Relaxed structures: P-3m1 Tm2O2S(0001) on Pmn21 Cu2CdGeS4(010)

4 cells of Tm2O2S(0001) on 1 of Cu2CdGeS4(010), with [1-100] along [001]; the film is strained by +3.4% and −2.2% in the plane and −0.4% along its normal. The learned potential PET-MAD placed the film on the substrate, for up to three pairs of terminations. DFT then relaxed up to 6 Å on each side of the interface, with the rest of the substrate held and the rest of the film rigid, and the same atoms of each slab alone.

The interface (8 Cd, 16 Cu, 8 Ge, 24 O, 44 S and 24 Tm atoms), relaxed in r2SCAN+rVV10:
124
Lattice="6.2783 0 0 0 7.665 0 0 0 57.6" pbc="T T F"
S 0.836 1.771 6.691
S 0.841 5.896 6.693
Cu 2.91 1.886 7.438
Cu 2.912 5.775 7.441
S 4.072 7.663 7.55
Ge 0.054 0 7.779
Cd 0.108 3.834 7.955
S 3.81 3.831 8.046
S 0.63 0.004 9.977
Cd 3.18 7.664 9.981
Ge 3.174 3.832 10.202
S 0.943 3.834 10.364
Cu 0.029 1.886 11.112
Cu 0.028 5.787 11.11
S 4.032 2.065 11.25
S 4.032 5.601 11.25
S 0.893 1.768 13.244
S 0.893 5.897 13.244
Cu 3.161 1.925 13.382
Cu 3.161 5.74 13.382
S 4.102 0 14.162
Ge 0.063 0 14.339
Cd 0.047 3.833 14.478
S 3.785 3.833 14.498
S 0.645 0 16.506
Cd 3.186 0 16.526
Ge 3.202 3.833 16.665
S 0.962 3.833 16.841
Cu 0.022 1.908 17.621
Cu 0.022 5.757 17.621
S 4.032 2.065 17.759
S 4.032 5.601 17.759
S 0.893 1.768 19.753
S 0.893 5.897 19.753
Cu 3.161 1.925 19.891
Cu 3.161 5.74 19.891
S 4.102 0 20.672
Ge 0.063 0 20.848
Cd 0.047 3.833 20.987
S 3.785 3.833 21.007
S 0.645 0 23.015
Cd 3.186 0 23.035
Ge 3.202 3.833 23.174
S 0.962 3.833 23.35
Cu 0.022 1.908 24.131
Cu 0.022 5.757 24.131
S 4.032 2.065 24.268
S 4.032 5.601 24.268
S 0.857 1.781 26.309
S 0.857 5.883 26.309
Cu 3.123 1.93 26.38
Cu 3.123 5.734 26.38
S 4.083 0 27.089
Ge 0.025 0 27.394
S 3.742 3.832 27.467
Cd 0.001 3.832 27.59
Cd 3.13 0 29.42
S 0.646 -0.001 29.601
Ge 3.196 3.833 29.64
S 0.977 3.832 29.968
S 4.084 2.023 30.522
S 4.083 5.642 30.522
Cu 0.08 1.874 30.712
Cu 0.079 5.788 30.711
O 3.108 0 32.838
O 0.057 1.89 32.76
O 0.057 5.775 32.76
O 3.097 3.833 32.893
Tm 4.123 1.918 33.32
Tm 4.123 5.748 33.32
Tm 1.052 0 33.423
Tm 1.039 3.833 33.368
S 5.211 0 35.187
S 2.076 1.917 35.207
S 5.225 3.832 35.176
S 2.076 5.748 35.207
Tm 3.134 0 37.032
Tm 6.271 1.916 37.028
Tm 3.134 3.832 37.03
Tm 6.27 5.749 37.028
O 1.004 0 37.588
O 4.144 1.918 37.587
O 1.006 3.832 37.588
O 4.144 5.747 37.587
O 3.173 0 39.251
O 0.033 1.916 39.251
O 3.173 3.833 39.251
O 0.033 5.749 39.251
Tm 1.04 0 39.811
Tm 4.179 1.916 39.811
Tm 1.04 3.832 39.811
Tm 4.179 5.749 39.811
S 2.09 1.915 41.642
S 5.23 3.831 41.642
S 2.09 5.748 41.642
S 5.23 7.664 41.642
Tm 0.002 1.915 43.474
Tm 3.141 3.831 43.474
Tm 0.002 5.747 43.474
Tm 3.141 7.664 43.474
O 4.147 1.915 44.033
O 1.008 3.832 44.033
O 4.147 5.748 44.033
O 1.008 7.664 44.033
O 3.173 0 45.703
O 0.033 1.916 45.703
O 3.173 3.833 45.703
O 0.033 5.749 45.703
Tm 4.176 1.914 46.315
Tm 1.036 3.83 46.315
Tm 4.176 5.747 46.315
Tm 1.036 7.663 46.315
S 5.227 -0.001 48.202
S 2.088 1.916 48.202
S 5.227 3.832 48.202
S 2.088 5.748 48.202
Tm 0.006 1.912 50.095
Tm 3.145 3.828 50.095
Tm 0.006 5.744 50.095
Tm 3.145 7.66 50.095
O 4.163 1.913 50.707
O 1.024 3.83 50.707
O 4.163 5.746 50.707
O 1.024 7.662 50.707

The strained slab of P-3m1 Tm2O2S(0001) alone (24 O, 12 S and 24 Tm atoms), relaxed in r2SCAN+rVV10:
60
Lattice="6.2783 0 0 0 7.665 0 0 0 32" pbc="T T F"
O 3.129 0 7.151
O 6.268 1.916 7.151
O 3.129 3.832 7.151
O 6.268 5.749 7.151
Tm 1.018 0 7.731
Tm 4.157 1.917 7.731
Tm 1.018 3.833 7.731
Tm 4.157 5.749 7.731
S 5.209 -0.001 9.566
S 2.07 1.916 9.567
S 5.209 3.832 9.566
S 2.07 5.748 9.567
Tm 3.125 0 11.405
Tm 6.264 1.916 11.405
Tm 3.125 3.832 11.405
Tm 6.264 5.748 11.405
O 0.997 0 11.964
O 4.137 1.916 11.964
O 0.997 3.832 11.964
O 4.137 5.748 11.964
O 3.165 0 13.634
O 0.025 1.916 13.634
O 3.165 3.832 13.634
O 0.025 5.749 13.634
Tm 1.032 -0.001 14.194
Tm 4.171 1.916 14.194
Tm 1.032 3.832 14.194
Tm 4.171 5.748 14.194
S 2.082 1.915 16.025
S 5.222 3.831 16.025
S 2.082 5.747 16.025
S 5.222 7.663 16.025
Tm 6.272 1.915 17.856
Tm 3.133 3.831 17.856
Tm 6.272 5.747 17.856
Tm 3.133 7.663 17.856
O 4.139 1.915 18.416
O 1 3.831 18.416
O 4.139 5.748 18.416
O 1 7.664 18.416
O 3.165 0 20.085
O 0.025 1.916 20.085
O 3.165 3.832 20.085
O 0.025 5.749 20.085
Tm 4.168 1.914 20.698
Tm 1.028 3.83 20.698
Tm 4.168 5.746 20.698
Tm 1.028 7.663 20.698
S 2.08 1.915 22.584
S 5.219 3.832 22.584
S 2.08 5.748 22.584
S 5.219 7.664 22.584
Tm 6.276 1.911 24.478
Tm 3.137 3.828 24.478
Tm 6.276 5.744 24.478
Tm 3.137 7.66 24.478
O 4.155 1.913 25.09
O 1.016 3.829 25.09
O 4.155 5.746 25.09
O 1.016 7.662 25.09
